Relaxed structures from a DFT study of Ag on Ir's site at the 1/2⟨110⟩ edge dislocation in Ir (Fm-3m)

They can include metastable forms and reference structures, such as a clean host or a free molecule. Learned potentials proposed many of the starting structures, and made any amorphous part.

The defect in the dipole's cell (AgIr743), relaxed in PBEsol with the first 502 atoms held:
744
Lattice="42.242 0 0 0.0701 26.5451 2.3458 0 0 9.383" pbc="T T T"
Ir 19.674 1.133 0.743
Ir 16.853 1.278 0.72
Ir 14.026 1.4 0.69
Ir 28.224 7.383 0.734
Ir 30.926 7.353 0.733
Ir 33.63 7.372 0.733
Ir 36.332 7.435 0.734
Ir 25.526 7.457 0.736
Ir 39.026 7.532 0.736
Ir 22.84 7.565 0.741
Ir 41.702 7.654 0.747
Ir 30.897 0.72 0.81
Ir 33.708 0.748 0.805
Ir 28.086 0.762 0.802
Ir 36.507 0.834 0.788
Ir 25.286 0.861 0.784
Ir 22.484 0.992 0.763
Ir 39.303 0.955 0.769
Ir 42.103 1.085 0.75
Ir 20.177 7.7 0.76
Ir 2.107 7.796 0.775
Ir 17.555 7.863 0.803
Ir 4.707 7.96 0.83
Ir 7.276 8.044 0.896
Ir 9.841 8.022 0.949
Ir 12.414 8.031 0.931
Ir 14.977 8.009 0.867
Ir 6.8 3.602 1.431
Ir 9.733 3.622 1.377
Ir 12.665 3.618 1.392
Ir 26.747 3.003 1.547
Ir 23.969 3.109 1.533
Ir 37.836 3.08 1.538
Ir 21.181 3.238 1.515
Ir 40.616 3.198 1.523
Ir 1.162 3.329 1.503
Ir 18.383 3.382 1.49
Ir 3.962 3.468 1.474
Ir 15.565 3.534 1.456
Ir 26.924 9.634 1.507
Ir 29.598 9.582 1.502
Ir 32.273 9.576 1.502
Ir 34.949 9.616 1.505
Ir 24.257 9.728 1.515
Ir 37.622 9.698 1.511
Ir 40.283 9.813 1.522
Ir 0.686 9.95 1.541
Ir 21.604 9.854 1.529
Ir 32.251 16.246 1.454
Ir 27.051 16.293 1.478
Ir 29.657 16.252 1.456
Ir 34.857 16.272 1.474
Ir 24.436 16.409 1.514
Ir 37.472 16.372 1.509
Ir 21.813 16.566 1.547
Ir 29.52 2.937 1.554
Ir 32.292 2.931 1.555
Ir 35.063 2.984 1.55
Ir 18.97 10.005 1.554
Ir 13.737 10.248 1.623
Ir 16.351 10.158 1.589
Ir 19.172 16.71 1.567
Ir 8.284 5.759 2.011
Ir 11.192 5.761 1.983
Ir 14.15 5.728 2.069
Ir 30.959 18.503 2.138
Ir 17.116 5.632 2.23
Ir 5.264 5.703 2.182
Ir 25.824 18.547 2.247
Ir 28.391 18.484 2.179
Ir 33.528 18.474 2.174
Ir 36.094 18.517 2.24
Ir 30.916 5.138 2.314
Ir 25.435 5.249 2.306
Ir 28.178 5.171 2.312
Ir 33.652 5.159 2.313
Ir 36.393 5.227 2.308
Ir 39.138 5.327 2.3
Ir 22.684 5.359 2.296
Ir 41.892 5.447 2.288
Ir 19.923 5.49 2.277
Ir 2.424 5.579 2.26
Ir 28.289 11.823 2.272
Ir 30.942 11.795 2.265
Ir 33.597 11.81 2.27
Ir 25.635 11.898 2.285
Ir 36.253 11.873 2.282
Ir 22.99 12.017 2.301
Ir 38.904 11.98 2.296
Ir 20.355 12.164 2.323
Ir 23.235 18.714 2.306
Ir 20.597 18.867 2.339
Ir 21.048 25.434 2.341
Ir 18.241 25.573 2.321
Ir 17.726 12.317 2.352
Ir 29.523 25.076 2.418
Ir 32.396 25.071 2.42
Ir 35.229 25.132 2.395
Ir 26.69 25.154 2.39
Ir 23.864 25.29 2.364
Ir 38.052 25.254 2.368
Ir 29.635 14.025 3.025
Ir 32.262 14.019 3.023
Ir 27.004 14.073 3.048
Ir 34.894 14.053 3.044
Ir 26.686 0.806 3.139
Ir 35.109 0.785 3.143
Ir 23.885 0.924 3.119
Ir 37.904 0.892 3.124
Ir 40.702 1.019 3.105
Ir 21.08 1.062 3.099
Ir 18.266 1.205 3.077
Ir 15.44 1.345 3.052
Ir 26.874 7.415 3.08
Ir 29.575 7.362 3.079
Ir 32.278 7.357 3.079
Ir 34.981 7.399 3.079
Ir 24.181 7.507 3.083
Ir 37.68 7.48 3.08
Ir 21.505 7.63 3.094
Ir 40.367 7.59 3.086
Ir 0.788 7.722 3.104
Ir 18.86 7.777 3.123
Ir 3.413 7.877 3.145
Ir 37.529 14.145 3.074
Ir 24.372 14.179 3.08
Ir 21.742 14.33 3.109
Ir 19.109 14.479 3.132
Ir 19.435 21.139 3.143
Ir 29.49 0.733 3.153
Ir 32.305 0.725 3.155
Ir 16.264 7.949 3.179
Ir 5.994 8.019 3.209
Ir 13.695 8.034 3.247
Ir 36.879 20.834 3.233
Ir 25.017 20.865 3.222
Ir 22.2 21.005 3.166
Ir 8.557 8.041 3.273
Ir 11.129 8.018 3.297
Ir 28.017 20.781 3.396
Ir 33.872 20.767 3.407
Ir 30.95 20.757 3.455
Ir 8.262 3.624 3.741
Ir 11.193 3.619 3.722
Ir 19.783 3.308 3.849
Ir 2.56 3.398 3.836
Ir 5.374 3.54 3.803
Ir 16.979 3.456 3.82
Ir 14.134 3.597 3.773
Ir 28.261 9.602 3.85
Ir 30.936 9.573 3.847
Ir 33.611 9.59 3.849
Ir 30.954 16.247 3.798
Ir 25.744 16.341 3.842
Ir 28.356 16.264 3.81
Ir 33.552 16.252 3.807
Ir 36.164 16.313 3.837
Ir 30.906 2.926 3.9
Ir 28.134 2.964 3.897
Ir 33.677 2.951 3.899
Ir 36.449 3.028 3.89
Ir 25.36 3.052 3.886
Ir 39.225 3.137 3.877
Ir 22.576 3.172 3.871
Ir 42.009 3.262 3.859
Ir 25.59 9.676 3.856
Ir 36.286 9.652 3.853
Ir 22.928 9.787 3.867
Ir 38.954 9.752 3.861
Ir 20.285 9.927 3.886
Ir 41.608 9.879 3.876
Ir 17.659 10.085 3.916
Ir 38.783 16.446 3.872
Ir 23.126 16.487 3.878
Ir 20.495 16.641 3.904
Ir 17.845 16.773 3.92
Ir 20.944 23.258 3.926
Ir 18.154 23.39 3.906
Ir 15.043 10.213 3.953
Ir 35.338 22.936 3.996
Ir 26.57 22.961 3.989
Ir 23.743 23.113 3.952
Ir 38.165 23.075 3.957
Ir 29.488 22.9 4.053
Ir 32.415 22.896 4.056
Ir 9.744 5.763 4.33
Ir 6.777 5.737 4.43
Ir 12.648 5.752 4.35
Ir 15.676 5.691 4.517
Ir 29.673 18.494 4.498
Ir 32.246 18.492 4.493
Ir 24.061 5.301 4.647
Ir 37.765 5.274 4.65
Ir 21.305 5.423 4.634
Ir 40.514 5.385 4.641
Ir 1.031 5.513 4.623
Ir 3.833 5.646 4.58
Ir 18.526 5.561 4.604
Ir 29.616 11.803 4.613
Ir 32.269 11.797 4.612
Ir 34.925 11.836 4.621
Ir 26.962 11.855 4.624
Ir 37.58 11.921 4.634
Ir 24.311 11.953 4.638
Ir 27.109 18.498 4.558
Ir 34.81 18.48 4.551
Ir 24.535 18.626 4.624
Ir 37.382 18.587 4.618
Ir 29.547 5.148 4.66
Ir 32.284 5.142 4.66
Ir 26.807 5.205 4.655
Ir 35.022 5.188 4.657
Ir 40.225 12.045 4.651
Ir 21.671 12.089 4.657
Ir 19.04 12.241 4.683
Ir 16.41 12.382 4.713
Ir 21.922 18.794 4.672
Ir 19.265 18.933 4.693
Ir 25.277 25.217 4.721
Ir 36.641 25.188 4.726
Ir 39.46 25.323 4.703
Ir 22.454 25.363 4.698
Ir 19.644 25.504 4.677
Ir 16.84 25.638 4.656
Ir 28.104 25.104 4.752
Ir 30.959 25.069 4.769
Ir 33.817 25.09 4.755
Ir 19.675 1.132 5.434
Ir 42.103 1.085 5.442
Ir 16.853 1.279 5.411
Ir 14.027 1.4 5.381
Ir 28.224 7.383 5.425
Ir 30.926 7.353 5.424
Ir 33.63 7.372 5.425
Ir 36.332 7.435 5.425
Ir 25.526 7.457 5.427
Ir 39.026 7.532 5.428
Ir 22.84 7.565 5.433
Ir 41.702 7.653 5.439
Ir 28.32 14.043 5.38
Ir 30.949 14.017 5.367
Ir 33.577 14.03 5.377
Ir 25.687 14.118 5.41
Ir 36.212 14.091 5.404
Ir 38.845 14.211 5.434
Ir 23.057 14.252 5.441
Ir 30.897 0.719 5.501
Ir 33.708 0.748 5.496
Ir 28.086 0.762 5.494
Ir 36.507 0.834 5.479
Ir 25.286 0.861 5.475
Ir 22.484 0.992 5.455
Ir 39.303 0.955 5.46
Ir 20.177 7.7 5.451
Ir 2.107 7.796 5.467
Ir 17.555 7.863 5.494
Ir 4.706 7.96 5.521
Ir 20.427 14.406 5.467
Ir 17.789 14.546 5.487
Ir 23.603 20.935 5.532
Ir 38.296 20.897 5.538
Ir 20.814 21.075 5.497
Ir 18.057 21.2 5.483
Ir 7.276 8.044 5.588
Ir 9.841 8.022 5.641
Ir 12.414 8.031 5.622
Ir 14.977 8.009 5.559
Ir 26.485 20.814 5.643
Ir 35.393 20.793 5.664
Ir 29.5 20.763 5.789
Ir 32.4 20.757 5.793
Ir 15.564 3.534 6.148
Ir 6.8 3.602 6.122
Ir 9.733 3.622 6.068
Ir 12.665 3.618 6.084
Ir 32.252 16.246 6.146
Ir 29.657 16.252 6.147
Ir 29.52 2.937 6.245
Ir 32.292 2.931 6.246
Ir 26.747 3.003 6.238
Ir 35.063 2.984 6.241
Ir 23.969 3.109 6.225
Ir 37.836 3.08 6.229
Ir 21.181 3.238 6.207
Ir 40.616 3.198 6.214
Ir 1.162 3.329 6.194
Ir 18.384 3.381 6.181
Ir 3.962 3.468 6.166
Ir 26.924 9.634 6.198
Ir 29.598 9.582 6.194
Ir 32.273 9.576 6.193
Ir 34.949 9.616 6.197
Ir 24.257 9.728 6.206
Ir 37.622 9.698 6.203
Ir 40.283 9.813 6.213
Ir 0.686 9.95 6.232
Ir 21.604 9.854 6.221
Ir 18.97 10.005 6.245
Ir 27.051 16.293 6.17
Ir 34.857 16.272 6.165
Ir 24.436 16.409 6.206
Ir 37.472 16.372 6.201
Ir 21.813 16.566 6.238
Ir 13.737 10.248 6.314
Ir 16.351 10.158 6.28
Ir 19.172 16.71 6.259
Ir 25.15 23.037 6.315
Ir 36.757 23.004 6.319
Ir 22.343 23.187 6.283
Ir 19.548 23.326 6.261
Ir 28.011 22.911 6.367
Ir 30.954 22.9 6.408
Ir 33.889 22.899 6.375
Ir 8.284 5.759 6.702
Ir 11.192 5.761 6.675
Ir 14.15 5.728 6.76
Ir 30.959 18.503 6.829
Ir 17.116 5.632 6.922
Ir 5.264 5.703 6.873
Ir 25.824 18.547 6.938
Ir 28.391 18.484 6.871
Ir 33.528 18.475 6.865
Ir 36.094 18.518 6.931
Ir 30.916 5.138 7.006
Ir 25.435 5.249 6.998
Ir 28.178 5.17 7.004
Ir 33.652 5.159 7.005
Ir 36.393 5.227 7
Ir 39.138 5.327 6.992
Ir 22.684 5.359 6.987
Ir 41.892 5.447 6.98
Ir 19.923 5.49 6.968
Ir 2.424 5.579 6.952
Ir 28.289 11.823 6.963
Ir 30.942 11.795 6.957
Ir 33.597 11.81 6.962
Ir 25.635 11.898 6.976
Ir 36.253 11.873 6.973
Ir 22.99 12.017 6.993
Ir 38.904 11.98 6.988
Ir 20.355 12.164 7.015
Ir 17.726 12.317 7.043
Ir 23.235 18.714 6.997
Ir 20.597 18.867 7.031
Ir 21.048 25.434 7.033
Ir 18.241 25.573 7.013
Ir 29.523 25.076 7.109
Ir 32.396 25.071 7.111
Ir 35.229 25.132 7.087
Ir 26.691 25.154 7.082
Ir 23.864 25.29 7.055
Ir 38.052 25.254 7.06
Ir 15.44 1.345 7.743
Ir 29.635 14.025 7.717
Ir 32.262 14.019 7.715
Ir 27.004 14.073 7.74
Ir 34.894 14.053 7.735
Ir 29.49 0.733 7.845
Ir 32.305 0.726 7.846
Ir 26.686 0.806 7.831
Ir 35.109 0.785 7.834
Ir 23.885 0.924 7.811
Ir 37.904 0.892 7.816
Ir 40.702 1.019 7.797
Ir 21.08 1.062 7.791
Ir 18.266 1.205 7.769
Ir 26.874 7.415 7.772
Ir 29.575 7.362 7.77
Ir 32.278 7.357 7.77
Ir 34.981 7.399 7.771
Ir 24.181 7.507 7.775
Ir 37.68 7.48 7.772
Ir 21.505 7.63 7.786
Ir 40.367 7.59 7.777
Ir 0.788 7.722 7.796
Ir 18.86 7.777 7.815
Ir 3.413 7.877 7.837
Ir 37.529 14.145 7.766
Ir 24.372 14.179 7.771
Ir 21.742 14.33 7.801
Ir 19.109 14.479 7.824
Ir 19.435 21.139 7.835
Ir 16.264 7.949 7.87
Ir 5.994 8.019 7.9
Ir 13.695 8.034 7.938
Ir 36.879 20.834 7.925
Ir 25.017 20.865 7.913
Ir 22.2 21.005 7.857
Ir 8.558 8.041 7.964
Ir 11.129 8.018 7.988
Ir 28.017 20.781 8.088
Ir 30.95 20.757 8.147
Ir 33.872 20.767 8.099
Ir 8.262 3.625 8.433
Ir 11.194 3.619 8.413
Ir 19.783 3.308 8.541
Ir 2.56 3.398 8.527
Ir 5.374 3.54 8.494
Ir 16.979 3.456 8.511
Ir 14.134 3.597 8.465
Ir 28.261 9.602 8.542
Ir 30.935 9.573 8.539
Ir 33.611 9.59 8.54
Ir 25.59 9.676 8.547
Ir 36.286 9.652 8.545
Ir 30.954 16.247 8.49
Ir 25.744 16.341 8.533
Ir 28.356 16.264 8.501
Ir 33.552 16.252 8.499
Ir 36.164 16.312 8.528
Ir 30.906 2.926 8.592
Ir 28.134 2.964 8.589
Ir 33.677 2.951 8.591
Ir 36.449 3.028 8.582
Ir 25.359 3.052 8.578
Ir 39.225 3.137 8.568
Ir 22.576 3.172 8.562
Ir 42.009 3.262 8.551
Ir 22.928 9.787 8.558
Ir 38.954 9.752 8.553
Ir 20.285 9.927 8.577
Ir 41.608 9.879 8.567
Ir 17.659 10.085 8.608
Ir 15.043 10.213 8.644
Ir 38.783 16.446 8.564
Ir 23.126 16.487 8.569
Ir 20.495 16.641 8.596
Ir 17.845 16.773 8.612
Ir 23.743 23.113 8.644
Ir 38.165 23.075 8.649
Ir 20.944 23.258 8.617
Ir 18.154 23.39 8.598
Ir 29.487 22.9 8.744
Ir 32.415 22.896 8.747
Ir 35.338 22.936 8.687
Ir 26.57 22.961 8.68
Ir 9.744 5.764 9.022
Ir 12.648 5.752 9.041
Ir 6.776 5.737 9.122
Ir 15.676 5.691 9.209
Ir 27.109 18.498 9.25
Ir 29.673 18.494 9.189
Ir 32.246 18.492 9.185
Ir 34.81 18.48 9.243
Ir 26.807 5.205 9.347
Ir 35.022 5.188 9.348
Ir 24.061 5.301 9.339
Ir 37.765 5.274 9.342
Ir 21.305 5.423 9.326
Ir 40.515 5.385 9.332
Ir 1.031 5.513 9.315
Ir 3.833 5.646 9.271
Ir 18.526 5.561 9.295
Ir 29.616 11.803 9.304
Ir 32.269 11.797 9.303
Ir 34.925 11.836 9.313
Ir 26.962 11.855 9.315
Ir 37.58 11.921 9.326
Ir 24.311 11.953 9.33
Ir 40.225 12.045 9.342
Ir 21.671 12.089 9.349
Ir 24.535 18.626 9.316
Ir 37.382 18.586 9.31
Ir 16.84 25.638 9.348
Ir 29.547 5.148 9.351
Ir 32.284 5.142 9.352
Ir 19.04 12.241 9.374
Ir 16.41 12.382 9.404
Ir 21.922 18.794 9.363
Ir 19.265 18.933 9.385
Ir 28.104 25.105 9.444
Ir 33.817 25.09 9.447
Ir 25.277 25.217 9.413
Ir 36.641 25.188 9.417
Ir 39.46 25.323 9.395
Ir 22.454 25.363 9.389
Ir 19.644 25.504 9.369
Ir 30.959 25.069 9.461
Ir 28.32 14.043 10.071
Ir 30.949 14.017 10.059
Ir 33.577 14.03 10.068
Ir 25.687 14.118 10.101
Ir 36.212 14.091 10.096
Ir 38.845 14.211 10.126
Ir 23.057 14.252 10.132
Ir 20.427 14.406 10.159
Ir 17.789 14.546 10.179
Ir 23.603 20.935 10.224
Ir 38.296 20.897 10.23
Ir 20.814 21.075 10.189
Ir 18.057 21.2 10.175
Ir 26.485 20.814 10.335
Ir 35.392 20.793 10.356
Ir 29.5 20.763 10.481
Ir 32.401 20.757 10.484
Ir 25.15 23.037 11.006
Ir 36.757 23.004 11.011
Ir 22.343 23.187 10.975
Ir 19.548 23.326 10.952
Ir 28.011 22.911 11.059
Ir 30.954 22.9 11.099
Ir 33.889 22.899 11.067
Ir 2.667 1.221 0.731
Ir 5.489 1.353 0.706
Ir 8.315 1.44 0.677
Ir 11.183 1.45 0.669
Ir 40.094 16.522 1.542
Ir 3.313 10.099 1.57
Ir 5.931 10.222 1.607
Ir 8.541 10.269 1.633
Ir 11.137 10.271 1.638
Ir 0.489 16.662 1.563
Ir 3.144 16.786 1.578
Ir 5.801 16.846 1.577
Ir 16.515 16.828 1.58
Ir 8.507 16.905 1.581
Ir 11.172 16.945 1.589
Ir 13.847 16.907 1.585
Ir 41.544 12.114 2.315
Ir 1.936 12.26 2.34
Ir 38.678 18.672 2.3
Ir 41.316 18.821 2.337
Ir 40.863 25.39 2.347
Ir 1.423 25.523 2.328
Ir 4.219 25.652 2.309
Ir 15.441 25.697 2.3
Ir 7.017 25.751 2.291
Ir 9.825 25.803 2.281
Ir 12.64 25.78 2.284
Ir 4.568 12.391 2.369
Ir 15.094 12.432 2.384
Ir 7.204 12.474 2.398
Ir 9.835 12.499 2.415
Ir 12.463 12.489 2.41
Ir 1.733 18.95 2.352
Ir 17.928 18.994 2.352
Ir 4.39 19.052 2.356
Ag 7.129 19.137 2.359
Ir 15.23 19.092 2.356
Ir 9.871 19.168 2.358
Ir 12.541 19.151 2.358
Ir 6.9 1.406 3.034
Ir 12.613 1.438 3.023
Ir 9.744 1.451 3.015
Ir 1.262 1.153 3.087
Ir 4.076 1.29 3.065
Ir 40.161 14.284 3.102
Ir 0.554 14.429 3.126
Ir 3.195 14.56 3.144
Ir 16.466 14.604 3.149
Ir 0.222 21.095 3.147
Ir 2.976 21.212 3.135
Ir 5.701 21.337 3.137
Ir 13.942 21.34 3.126
Ir 16.683 21.253 3.132
Ir 8.488 21.404 3.132
Ir 11.204 21.382 3.122
Ir 5.848 14.656 3.159
Ir 8.505 14.711 3.169
Ir 11.159 14.723 3.172
Ir 13.813 14.687 3.163
Ir 39.7 20.963 3.169
Ir 2.001 10.023 3.9
Ir 4.622 10.169 3.934
Ir 41.412 16.594 3.901
Ir 1.817 16.728 3.918
Ir 4.489 16.845 3.922
Ir 12.507 16.933 3.933
Ir 15.18 16.872 3.929
Ir 9.824 16.953 3.929
Ir 40.962 23.214 3.931
Ir 1.502 23.344 3.912
Ir 4.282 23.462 3.897
Ir 15.375 23.502 3.892
Ir 7.058 23.551 3.884
Ir 9.834 23.597 3.883
Ir 12.606 23.577 3.883
Ir 7.238 10.256 3.968
Ir 9.84 10.273 3.984
Ir 12.435 10.264 3.979
Ir 7.154 16.881 3.955
Ir 5.618 25.708 4.646
Ir 14.041 25.746 4.637
Ir 8.419 25.785 4.63
Ir 11.228 25.795 4.625
Ir 0.62 12.187 4.672
Ir 3.252 12.332 4.699
Ir 5.886 12.439 4.73
Ir 13.777 12.468 4.745
Ir 39.989 18.75 4.668
Ir 0.397 18.889 4.694
Ir 3.081 19.007 4.708
Ir 16.583 19.047 4.7
Ir 5.759 19.095 4.734
Ir 13.89 19.127 4.705
Ir 8.499 19.154 4.734
Ir 11.184 19.166 4.71
Ir 42.265 25.458 4.684
Ir 2.827 25.584 4.662
Ir 8.521 12.491 4.756
Ir 11.148 12.501 4.761
Ir 2.667 1.22 5.421
Ir 5.489 1.353 5.397
Ir 8.314 1.44 5.367
Ir 11.181 1.45 5.36
Ir 41.477 14.357 5.46
Ir 1.873 14.497 5.481
Ir 4.521 14.615 5.497
Ir 7.177 14.689 5.513
Ir 9.833 14.724 5.518
Ir 12.487 14.711 5.514
Ir 15.14 14.651 5.502
Ir 41.087 21.03 5.501
Ir 1.601 21.156 5.485
Ir 4.348 21.266 5.475
Ir 7.094 21.336 5.458
Ir 15.311 21.301 5.474
Ir 9.836 21.384 5.467
Ir 12.571 21.367 5.468
Ir 40.094 16.521 6.234
Ir 16.764 23.45 6.244
Ir 5.672 23.51 6.233
Ir 13.989 23.545 6.232
Ir 8.445 23.58 6.225
Ir 11.219 23.594 6.23
Ir 3.313 10.1 6.262
Ir 5.931 10.222 6.299
Ir 8.54 10.27 6.325
Ir 11.136 10.271 6.33
Ir 0.491 16.663 6.255
Ir 3.146 16.784 6.268
Ir 16.515 16.827 6.271
Ir 5.818 16.879 6.28
Ir 8.494 16.935 6.283
Ir 11.172 16.943 6.279
Ir 13.845 16.908 6.277
Ir 39.564 23.146 6.288
Ir 0.114 23.28 6.266
Ir 2.893 23.404 6.252
Ir 41.544 12.115 7.007
Ir 1.936 12.26 7.031
Ir 38.679 18.671 6.992
Ir 41.311 18.822 7.029
Ir 1.733 18.95 7.044
Ir 17.926 18.994 7.044
Ir 4.423 19.056 7.048
Ir 7.128 19.131 7.049
Ir 15.235 19.091 7.048
Ir 9.838 19.166 7.049
Ir 12.54 19.152 7.049
Ir 40.863 25.39 7.039
Ir 1.423 25.524 7.019
Ir 4.22 25.649 7.001
Ir 7.017 25.745 6.986
Ir 15.441 25.697 6.992
Ir 9.825 25.8 6.973
Ir 12.639 25.78 6.976
Ir 4.568 12.393 7.059
Ir 15.094 12.433 7.075
Ir 7.204 12.48 7.086
Ir 9.835 12.501 7.106
Ir 12.463 12.489 7.101
Ir 6.901 1.406 7.727
Ir 12.612 1.437 7.714
Ir 9.742 1.452 7.706
Ir 1.263 1.153 7.778
Ir 4.077 1.289 7.756
Ir 40.161 14.284 7.794
Ir 0.553 14.429 7.817
Ir 3.194 14.559 7.833
Ir 16.466 14.604 7.841
Ir 0.224 21.095 7.838
Ir 2.975 21.213 7.829
Ir 5.723 21.309 7.816
Ir 13.939 21.339 7.817
Ir 16.683 21.254 7.824
Ir 8.464 21.371 7.811
Ir 11.204 21.382 7.816
Ir 5.847 14.659 7.852
Ir 8.506 14.714 7.862
Ir 11.161 14.722 7.861
Ir 13.813 14.687 7.855
Ir 39.699 20.964 7.861
Ir 2.001 10.023 8.591
Ir 4.622 10.17 8.626
Ir 41.411 16.594 8.592
Ir 1.816 16.728 8.61
Ir 4.479 16.836 8.621
Ir 7.156 16.921 8.635
Ir 9.835 16.944 8.629
Ir 12.509 16.932 8.626
Ir 15.181 16.872 8.62
Ir 40.961 23.214 8.622
Ir 1.506 23.343 8.602
Ir 4.285 23.459 8.587
Ir 15.375 23.502 8.583
Ir 7.058 23.553 8.574
Ir 9.831 23.594 8.572
Ir 12.603 23.576 8.574
Ir 7.238 10.255 8.659
Ir 9.841 10.274 8.675
Ir 12.435 10.264 8.67
Ir 5.617 25.707 9.336
Ir 14.041 25.745 9.328
Ir 8.42 25.785 9.32
Ir 11.233 25.799 9.319
Ir 0.62 12.186 9.364
Ir 3.254 12.337 9.392
Ir 5.887 12.438 9.42
Ir 8.52 12.489 9.445
Ir 13.777 12.467 9.436
Ir 39.989 18.75 9.36
Ir 0.397 18.889 9.382
Ir 3.081 19.006 9.387
Ir 16.583 19.047 9.393
Ir 5.759 19.098 9.365
Ir 13.89 19.127 9.392
Ir 8.498 19.157 9.364
Ir 11.184 19.165 9.389
Ir 42.265 25.457 9.374
Ir 2.822 25.587 9.356
Ir 11.147 12.506 9.454
Ir 7.096 21.377 10.137
Ir 41.477 14.357 10.152
Ir 1.871 14.495 10.172
Ir 4.519 14.612 10.187
Ir 7.177 14.688 10.201
Ir 9.834 14.721 10.208
Ir 12.489 14.71 10.205
Ir 15.14 14.651 10.193
Ir 41.088 21.03 10.192
Ir 1.602 21.155 10.178
Ir 4.361 21.257 10.174
Ir 15.311 21.301 10.165
Ir 9.824 21.375 10.164
Ir 12.57 21.366 10.161
Ir 2.896 23.403 10.94
Ir 16.764 23.45 10.936
Ir 5.672 23.512 10.927
Ir 13.988 23.544 10.923
Ir 8.446 23.583 10.918
Ir 11.217 23.593 10.919
Ir 39.564 23.146 10.98
Ir 0.114 23.28 10.957
